Relaxed structures: I-42d CuAlSe2(101) on C2/m Ga2O3(100)

2 cells of CuAlSe2(101) on 4 of Ga2O3(100), with [010] along [001]; the film is strained by +4.2% and −1.5% in the plane and −1.5% along its normal. The learned potential PET-MAD placed the film on the substrate, for up to three pairs of terminations. DFT then relaxed up to 6 Å on each side of the interface, with the rest of the substrate held and the rest of the film rigid, and the same atoms of each slab alone.

The interface (20 Al, 20 Cu, 64 Ga, 96 O and 40 Se atoms), relaxed in r2SCAN+rVV10:
240
Lattice="0 5.807 0 -12.1587 0 0 0 0 60.48" pbc="T T F"
O -10.641 1.219 6.696
O -7.601 1.219 6.696
O -4.562 1.219 6.696
O -1.522 1.219 6.696
O -10.639 4.522 6.715
O -7.599 4.522 6.715
O -4.56 4.522 6.715
O -1.52 4.522 6.715
Ga -9.121 5.777 6.973
Ga -6.081 5.777 6.973
Ga -3.042 5.777 6.973
Ga -0.002 5.777 6.973
Ga -10.639 2.866 7.574
Ga -7.6 2.866 7.574
Ga -4.56 2.866 7.574
Ga -1.52 2.866 7.574
O -9.12 2.854 8.636
O -6.08 2.854 8.636
O -3.04 2.854 8.636
O 0 2.854 8.636
O -9.119 5.8 8.864
O -6.079 5.8 8.864
O -3.04 5.8 8.864
O 0 5.8 8.864
Ga -10.639 5.769 9.878
Ga -7.599 5.769 9.878
Ga -4.559 5.769 9.878
Ga -1.52 5.769 9.878
Ga -9.121 2.958 10.584
Ga -6.081 2.958 10.584
Ga -3.042 2.958 10.584
Ga -0.002 2.958 10.584
O -10.641 4.153 10.719
O -7.601 4.153 10.719
O -4.561 4.153 10.719
O -1.522 4.153 10.719
O -10.64 1.573 10.789
O -7.6 1.573 10.789
O -4.561 1.573 10.789
O -1.521 1.573 10.789
O -9.119 2.749 12.608
O -6.079 2.749 12.608
O -3.04 2.749 12.608
O 0 2.749 12.608
O -9.119 0.141 12.696
O -6.079 0.141 12.696
O -3.04 0.141 12.696
O 0 0.141 12.696
Ga -10.639 1.353 12.776
Ga -7.599 1.353 12.776
Ga -4.559 1.353 12.776
Ga -1.52 1.353 12.776
Ga -9.119 4.341 13.584
Ga -6.079 4.341 13.584
Ga -3.04 4.341 13.584
Ga 0 4.341 13.584
O -10.639 4.299 14.622
O -7.599 4.299 14.622
O -4.559 4.299 14.622
O -1.52 4.299 14.622
O -10.639 1.485 14.706
O -7.599 1.485 14.706
O -4.559 1.485 14.706
O -1.52 1.485 14.706
Ga -9.119 1.442 15.745
Ga -6.079 1.442 15.745
Ga -3.04 1.442 15.745
Ga 0 1.442 15.745
Ga -10.639 4.431 16.553
Ga -7.599 4.431 16.553
Ga -4.559 4.431 16.553
Ga -1.52 4.431 16.553
O -9.119 5.643 16.633
O -6.079 5.643 16.633
O -3.04 5.643 16.633
O 0 5.643 16.633
O -9.119 3.035 16.721
O -6.079 3.035 16.721
O -3.04 3.035 16.721
O 0 3.035 16.721
O -10.639 4.206 18.549
O -7.599 4.206 18.549
O -4.559 4.206 18.549
O -1.52 4.206 18.549
O -10.639 1.599 18.637
O -7.599 1.599 18.637
O -4.559 1.599 18.637
O -1.52 1.599 18.637
Ga -9.119 2.811 18.717
Ga -6.079 2.811 18.717
Ga -3.04 2.811 18.717
Ga 0 2.811 18.717
Ga -10.639 5.799 19.525
Ga -7.599 5.799 19.525
Ga -4.559 5.799 19.525
Ga -1.52 5.799 19.525
O -9.119 2.943 20.648
O -6.079 2.943 20.648
O -3.04 2.943 20.648
O 0 2.943 20.648
O -9.119 5.756 20.564
O -6.079 5.756 20.564
O -3.04 5.756 20.564
O 0 5.756 20.564
Ga -10.639 2.9 21.686
Ga -7.599 2.9 21.686
Ga -4.559 2.9 21.686
Ga -1.52 2.9 21.686
Ga -9.119 0.081 22.494
Ga -6.079 0.081 22.494
Ga -3.04 0.081 22.494
Ga 0 0.081 22.494
O -10.639 1.293 22.574
O -7.599 1.293 22.574
O -4.559 1.293 22.574
O -1.52 1.293 22.574
O -10.639 4.492 22.662
O -7.599 4.492 22.662
O -4.559 4.492 22.662
O -1.52 4.492 22.662
O -12.152 3.088 24.47
O -9.121 5.649 24.496
O -12.153 5.657 24.458
O -6.073 5.668 24.485
O -3.048 5.684 24.51
O -9.114 3.065 24.581
O -6.074 3.066 24.567
O -3.061 3.111 24.611
Ga -10.64 4.269 24.667
Ga -7.597 4.266 24.67
Ga -4.583 4.296 24.681
Ga -1.509 4.28 24.66
Ga -12.143 1.481 25.306
Ga -9.077 1.448 25.433
Ga -6.052 1.461 25.445
Ga -3.054 1.484 25.447
O -10.661 1.443 26.367
O -1.466 1.537 26.359
O -7.56 1.348 26.455
O -4.56 1.441 26.505
O -10.715 4.33 26.633
O -7.616 4.318 26.608
O -1.447 4.427 26.587
O -4.641 4.431 26.656
Ga -9.162 4.275 27.64
Ga -3.023 4.482 27.555
Ga -6.15 4.249 27.709
Ga -0.015 4.449 27.756
Ga -10.549 1.308 28.231
Ga -1.518 1.545 28.232
O -9.093 0.141 28.375
O -2.942 0.299 28.361
Ga -7.644 1.388 28.387
Ga -4.396 1.662 28.437
O -9.167 2.604 28.389
O -2.945 2.868 28.407
O 0 0.36 28.498
O -6.122 2.567 28.488
O -0.194 2.881 28.884
O -6.383 5.619 28.984
Se -10.267 4.358 30.504
Al -0.094 3.214 30.745
Al -6.244 0.051 30.788
Se -4.222 1.256 30.797
Se -8.052 1.512 31.309
Se -2.026 4.456 31.328
Al -9.915 0.193 32.099
Al -3.783 3.112 32.188
Se -11.832 1.583 32.524
Se -5.76 4.397 32.634
Cu -1.444 0.068 33.216
Cu -7.595 2.958 33.239
Se -9.35 4.523 33.922
Se -3.238 1.584 33.964
Cu -11.186 2.973 34.436
Cu -5.107 0.086 34.466
Se -6.925 1.577 35.104
Se -0.836 4.482 35.105
Al -8.738 0.137 35.733
Al -2.659 3.04 35.733
Se -10.581 1.556 36.338
Se -4.502 4.46 36.338
Al -0.26 0.134 36.947
Al -6.339 3.037 36.947
Se -2.074 1.59 37.562
Se -8.153 4.493 37.562
Cu -3.917 0.133 38.167
Cu -9.997 3.036 38.167
Se -5.732 1.619 38.788
Se -11.811 4.523 38.788
Cu -7.551 0.139 39.405
Cu -1.472 3.043 39.405
Se -9.399 1.586 40.015
Se -3.32 4.49 40.015
Al -11.219 0.137 40.631
Al -5.139 3.04 40.631
Se -0.903 1.556 41.237
Se -6.982 4.46 41.237
Al -2.74 0.134 41.845
Al -8.82 3.037 41.845
Se -4.555 1.59 42.461
Se -10.634 4.493 42.461
Cu -6.398 0.133 43.065
Cu -0.319 3.036 43.065
Se -8.212 1.619 43.686
Se -2.133 4.523 43.686
Cu -10.032 0.139 44.304
Cu -3.953 3.043 44.304
Se -11.88 1.586 44.913
Se -5.801 4.49 44.913
Al -1.541 0.137 45.53
Al -7.62 3.04 45.53
Se -3.383 1.556 46.135
Se -9.463 4.46 46.135
Al -5.221 0.134 46.743
Al -11.3 3.037 46.743
Se -7.035 1.59 47.359
Se -0.956 4.493 47.359
Cu -8.878 0.133 47.964
Cu -2.799 3.036 47.964
Se -10.693 1.619 48.584
Se -4.614 4.523 48.584
Cu -0.33 0.121 49.231
Cu -6.409 3.025 49.231
Se -2.182 1.578 49.787
Se -8.261 4.482 49.787
Al -3.977 0.125 50.429
Al -10.056 3.029 50.429
Se -5.872 1.492 51.028
Se -11.952 4.395 51.028
Al -7.692 0.022 51.729
Al -1.613 2.925 51.729
Se -9.632 1.436 52.187
Se -3.553 4.339 52.187
Cu -11.92 0.476 52.434
Cu -5.84 3.38 52.434
Cu -2.28 0.224 52.992
Cu -8.359 3.128 52.992
Se -1.023 1.916 53.77
Se -7.102 4.82 53.77

The strained slab of I-42d CuAlSe2(101) alone (20 Al, 20 Cu and 40 Se atoms), relaxed in r2SCAN+rVV10:
80
Lattice="0 5.807 0 -12.1587 0 0 0 0 38.4" pbc="T T F"
Se -4.351 1.55 7.444
Se -10.43 4.453 7.444
Se -8.084 1.589 8.456
Se -2.005 4.492 8.457
Al -5.995 0.567 8.71
Al -12.074 3.47 8.71
Al -9.801 0.102 9.162
Al -3.721 3.006 9.163
Se -11.741 1.446 9.857
Se -5.662 4.35 9.858
Cu -1.486 0.017 10.392
Cu -7.566 2.921 10.392
Se -3.215 1.608 11.073
Se -9.294 4.511 11.073
Cu -5.078 0.119 11.569
Cu -11.157 3.023 11.569
Se -6.905 1.571 12.298
Se -0.826 4.474 12.298
Al -8.734 0.141 12.906
Al -2.655 3.044 12.906
Se -10.577 1.56 13.512
Se -4.497 4.463 13.512
Al -0.255 0.137 14.12
Al -6.335 3.041 14.12
Se -2.07 1.593 14.736
Se -8.149 4.497 14.736
Cu -3.913 0.136 15.34
Cu -9.992 3.04 15.34
Se -5.727 1.623 15.961
Se -11.807 4.527 15.961
Cu -7.547 0.143 16.579
Cu -1.468 3.046 16.579
Se -9.395 1.59 17.189
Se -3.316 4.493 17.189
Al -11.214 0.141 17.805
Al -5.135 3.044 17.805
Se -0.898 1.56 18.41
Se -6.978 4.463 18.41
Al -2.736 0.137 19.018
Al -8.815 3.041 19.018
Se -4.55 1.593 19.634
Se -10.63 4.497 19.634
Cu -6.394 0.136 20.239
Cu -0.314 3.04 20.239
Se -8.208 1.623 20.859
Se -2.129 4.527 20.859
Cu -10.027 0.143 21.477
Cu -3.948 3.046 21.477
Se -11.876 1.59 22.087
Se -5.796 4.493 22.087
Al -1.536 0.141 22.703
Al -7.616 3.044 22.703
Se -3.379 1.56 23.308
Se -9.458 4.463 23.308
Al -5.216 0.137 23.917
Al -11.296 3.041 23.917
Se -7.031 1.593 24.532
Se -0.952 4.497 24.532
Cu -8.874 0.136 25.137
Cu -2.795 3.04 25.137
Se -10.688 1.623 25.758
Se -4.609 4.527 25.758
Cu -0.325 0.125 26.404
Cu -6.405 3.028 26.404
Se -2.177 1.582 26.96
Se -8.257 4.485 26.96
Al -3.973 0.129 27.602
Al -10.052 3.032 27.602
Se -5.868 1.495 28.201
Se -11.947 4.399 28.201
Al -7.688 0.025 28.902
Al -1.609 2.929 28.902
Se -9.628 1.439 29.36
Se -3.548 4.343 29.36
Cu -11.915 0.48 29.607
Cu -5.836 3.383 29.607
Cu -2.276 0.228 30.165
Cu -8.355 3.131 30.165
Se -1.018 1.92 30.944
Se -7.098 4.823 30.944

The interface (20 Al, 20 Cu, 64 Ga, 96 O and 40 Se atoms), relaxed in r2SCAN+rVV10:
240
Lattice="0 5.807 0 -12.1587 0 0 0 0 61.44" pbc="T T F"
O -10.641 1.219 6.962
O -7.601 1.219 6.962
O -4.562 1.219 6.962
O -1.522 1.219 6.962
O -10.639 4.522 6.98
O -7.599 4.522 6.98
O -4.56 4.522 6.98
O -1.52 4.522 6.98
Ga -9.121 5.777 7.239
Ga -6.081 5.777 7.239
Ga -3.042 5.777 7.239
Ga -0.002 5.777 7.239
Ga -10.639 2.866 7.839
Ga -7.6 2.866 7.839
Ga -4.56 2.866 7.839
Ga -1.52 2.866 7.839
O -9.12 2.854 8.901
O -6.08 2.854 8.901
O -3.04 2.854 8.901
O 0 2.854 8.901
O -9.119 5.8 9.13
O -6.079 5.8 9.13
O -3.04 5.8 9.13
O 0 5.8 9.13
Ga -10.639 5.769 10.144
Ga -7.599 5.769 10.144
Ga -4.559 5.769 10.144
Ga -1.52 5.769 10.144
Ga -9.121 2.958 10.85
Ga -6.081 2.958 10.85
Ga -3.042 2.958 10.85
Ga -0.002 2.958 10.85
O -10.641 4.153 10.985
O -7.601 4.153 10.985
O -4.561 4.153 10.985
O -1.522 4.153 10.985
O -10.64 1.573 11.055
O -7.6 1.573 11.055
O -4.561 1.573 11.055
O -1.521 1.573 11.055
O -9.119 2.749 12.873
O -6.079 2.749 12.873
O -3.04 2.749 12.873
O 0 2.749 12.873
O -9.119 0.141 12.962
O -6.079 0.141 12.962
O -3.04 0.141 12.962
O 0 0.141 12.962
Ga -10.639 1.353 13.042
Ga -7.599 1.353 13.042
Ga -4.559 1.353 13.042
Ga -1.52 1.353 13.042
Ga -9.119 4.341 13.849
Ga -6.079 4.341 13.849
Ga -3.04 4.341 13.849
Ga 0 4.341 13.849
O -10.639 4.299 14.888
O -7.599 4.299 14.888
O -4.559 4.299 14.888
O -1.52 4.299 14.888
O -10.639 1.485 14.972
O -7.599 1.485 14.972
O -4.559 1.485 14.972
O -1.52 1.485 14.972
Ga -9.119 1.442 16.011
Ga -6.079 1.442 16.011
Ga -3.04 1.442 16.011
Ga 0 1.442 16.011
Ga -10.639 4.431 16.818
Ga -7.599 4.431 16.818
Ga -4.559 4.431 16.818
Ga -1.52 4.431 16.818
O -9.119 5.643 16.898
O -6.079 5.643 16.898
O -3.04 5.643 16.898
O 0 5.643 16.898
O -9.119 3.035 16.986
O -6.079 3.035 16.986
O -3.04 3.035 16.986
O 0 3.035 16.986
O -10.639 4.206 18.815
O -7.599 4.206 18.815
O -4.559 4.206 18.815
O -1.52 4.206 18.815
O -10.639 1.599 18.903
O -7.599 1.599 18.903
O -4.559 1.599 18.903
O -1.52 1.599 18.903
Ga -9.119 2.811 18.983
Ga -6.079 2.811 18.983
Ga -3.04 2.811 18.983
Ga 0 2.811 18.983
Ga -10.639 5.799 19.791
Ga -7.599 5.799 19.791
Ga -4.559 5.799 19.791
Ga -1.52 5.799 19.791
O -9.119 5.756 20.829
O -6.079 5.756 20.829
O -3.04 5.756 20.829
O 0 5.756 20.829
O -9.119 2.943 20.913
O -6.079 2.943 20.913
O -3.04 2.943 20.913
O 0 2.943 20.913
Ga -10.639 2.9 21.952
Ga -7.599 2.9 21.952
Ga -4.559 2.9 21.952
Ga -1.52 2.9 21.952
Ga -9.119 0.081 22.76
Ga -6.079 0.081 22.76
Ga -3.04 0.081 22.76
Ga 0 0.081 22.76
O -10.639 1.293 22.84
O -7.599 1.293 22.84
O -4.559 1.293 22.84
O -1.52 1.293 22.84
O -10.639 4.492 22.928
O -7.599 4.492 22.928
O -4.559 4.492 22.928
O -1.52 4.492 22.928
O -3.035 5.661 24.744
O -0.002 5.664 24.741
O -9.111 3.079 24.842
O -6.09 3.077 24.835
O -3.038 3.08 24.805
O -0.001 3.085 24.799
O -9.113 5.674 24.76
O -6.089 5.669 24.753
Ga -10.638 4.277 24.937
Ga -7.602 4.286 24.939
Ga -4.56 4.272 24.929
Ga -1.519 4.279 24.936
Ga -12.157 1.472 25.641
Ga -9.096 1.469 25.713
Ga -6.112 1.465 25.696
Ga -3.042 1.467 25.651
O -4.564 1.421 26.66
O -10.652 1.457 26.67
O -1.516 1.457 26.666
O -7.596 1.426 26.773
O -10.665 4.395 26.874
O -7.599 4.391 26.889
O -4.539 4.372 26.861
O -1.514 4.379 26.887
Ga -6.06 4.334 27.898
Ga -9.137 4.401 27.922
Ga -3.034 4.369 27.944
Ga -0.006 4.396 27.955
Ga -4.541 1.466 28.541
Ga -1.538 1.45 28.554
Ga -10.637 1.469 28.556
Ga -7.644 1.527 28.73
O -9.162 0.214 28.814
O -3.055 0.226 28.767
O 0 0.251 28.787
O -6.034 2.697 28.768
O -3.037 2.715 28.791
O -9.185 2.764 28.779
O -6.001 0.117 28.889
O -12.157 2.746 28.87
Cu -5.922 5.538 30.895
Cu -0.133 2.827 31.09
Se -1.619 4.551 31.122
Se -7.559 1.367 31.299
Cu -9.221 0.137 32.344
Cu -2.893 3.048 32.33
Se -11.267 1.297 32.459
Se -5.073 4.136 32.482
Al -6.952 2.752 33.077
Al -0.924 5.596 33.065
Se -8.826 4.13 33.723
Se -2.736 1.234 33.757
Al -10.711 2.763 34.305
Al -4.632 5.674 34.302
Se -6.425 1.322 34.943
Se -0.328 4.228 34.95
Cu -2.195 2.79 35.524
Cu -8.285 5.677 35.513
Se -10.089 1.36 36.155
Se -4.01 4.264 36.155
Cu -5.829 2.784 36.772
Cu -11.909 5.687 36.772
Se -1.598 1.327 37.382
Se -7.677 4.231 37.382
Al -9.496 2.781 37.998
Al -3.417 5.685 37.998
Se -5.26 1.297 38.604
Se -11.339 4.201 38.604
Al -1.018 2.778 39.212
Al -7.097 5.681 39.212
Se -8.912 1.331 39.827
Se -2.832 4.234 39.827
Cu -4.676 2.777 40.432
Cu -10.755 5.68 40.432
Se -0.411 1.36 41.053
Se -6.49 4.264 41.053
Cu -8.31 2.784 41.671
Cu -2.23 5.687 41.671
Se -4.079 1.327 42.28
Se -10.158 4.231 42.28
Al -11.977 2.781 42.897
Al -5.898 5.685 42.897
Se -7.74 1.297 43.502
Se -1.661 4.201 43.502
Al -3.498 2.778 44.11
Al -9.578 5.681 44.11
Se -11.392 1.331 44.726
Se -5.313 4.234 44.726
Cu -7.156 2.777 45.331
Cu -1.077 5.68 45.331
Se -2.891 1.36 45.951
Se -8.971 4.264 45.951
Cu -10.79 2.784 46.569
Cu -4.711 5.687 46.569
Se -6.559 1.327 47.179
Se -0.48 4.231 47.179
Al -2.299 2.781 47.795
Al -8.378 5.685 47.795
Se -10.221 1.297 48.4
Se -4.142 4.201 48.4
Al -5.979 2.778 49.009
Al -12.058 5.681 49.009
Se -1.731 1.302 49.602
Se -7.81 4.206 49.602
Cu -9.643 2.78 50.348
Cu -3.564 5.684 50.348
Se -5.436 1.34 50.831
Se -11.515 4.244 50.831
Cu -1.077 2.637 51.512
Cu -7.157 5.541 51.512
Se -9.055 1.182 52.043
Se -2.976 4.085 52.043
Al -4.912 2.738 52.743
Al -10.991 5.641 52.743
Al -2.644 0.293 53.205
Al -8.723 3.196 53.205
Se -0.556 1.311 53.454
Se -6.636 4.214 53.454
Se -4.299 1.269 54.458
Se -10.378 4.173 54.458

The strained slab of I-42d CuAlSe2(101) alone (20 Al, 20 Cu and 40 Se atoms), relaxed in r2SCAN+rVV10:
80
Lattice="0 5.807 0 -12.1587 0 0 0 0 38.4" pbc="T T F"
Se -7.647 1.695 7.459
Se -1.567 4.598 7.459
Cu -0.289 2.898 8.161
Cu -6.368 5.801 8.161
Cu -8.903 0.233 8.791
Cu -2.824 3.136 8.791
Se -11.186 1.221 9.025
Se -5.107 4.125 9.025
Al -7.031 2.698 9.495
Al -0.951 5.601 9.495
Se -2.764 1.264 10.197
Se -8.843 4.168 10.197
Al -10.742 2.799 10.801
Al -4.663 5.703 10.801
Se -6.458 1.356 11.432
Se -0.379 4.259 11.432
Cu -2.226 2.796 11.993
Cu -8.305 5.699 11.993
Se -10.108 1.391 12.643
Se -4.029 4.294 12.643
Cu -5.848 2.814 13.261
Cu -11.928 5.718 13.261
Se -1.617 1.358 13.871
Se -7.696 4.261 13.871
Al -9.516 2.812 14.487
Al -3.436 5.715 14.487
Se -5.279 1.328 15.092
Se -11.358 4.231 15.092
Al -1.037 2.808 15.701
Al -7.116 5.712 15.701
Se -8.931 1.361 16.316
Se -2.852 4.265 16.316
Cu -4.695 2.808 16.921
Cu -10.774 5.711 16.921
Se -0.43 1.391 17.541
Se -6.509 4.294 17.541
Cu -8.329 2.814 18.159
Cu -2.249 5.718 18.159
Se -4.098 1.358 18.769
Se -10.177 4.261 18.769
Al -11.996 2.812 19.385
Al -5.917 5.715 19.385
Se -7.76 1.328 19.99
Se -1.68 4.231 19.99
Al -3.518 2.808 20.599
Al -9.597 5.712 20.599
Se -11.411 1.361 21.214
Se -5.332 4.265 21.214
Cu -7.175 2.808 21.819
Cu -1.096 5.711 21.819
Se -2.91 1.391 22.44
Se -8.99 4.294 22.44
Cu -10.809 2.814 23.057
Cu -4.73 5.718 23.057
Se -6.578 1.358 23.667
Se -0.499 4.261 23.667
Al -2.318 2.812 24.283
Al -8.397 5.715 24.283
Se -10.24 1.328 24.889
Se -4.161 4.231 24.889
Al -5.998 2.808 25.497
Al -12.078 5.712 25.497
Se -1.75 1.333 26.09
Se -7.829 4.236 26.09
Cu -9.662 2.811 26.837
Cu -3.583 5.714 26.837
Se -5.455 1.371 27.319
Se -11.534 4.274 27.319
Cu -1.097 2.668 28.001
Cu -7.176 5.571 28.001
Se -9.075 1.212 28.531
Se -2.995 4.116 28.531
Al -4.931 2.768 29.231
Al -11.011 5.672 29.231
Al -2.663 0.323 29.694
Al -8.742 3.227 29.694
Se -0.576 1.341 29.942
Se -6.655 4.244 29.942
Se -4.318 1.3 30.947
Se -10.397 4.203 30.947
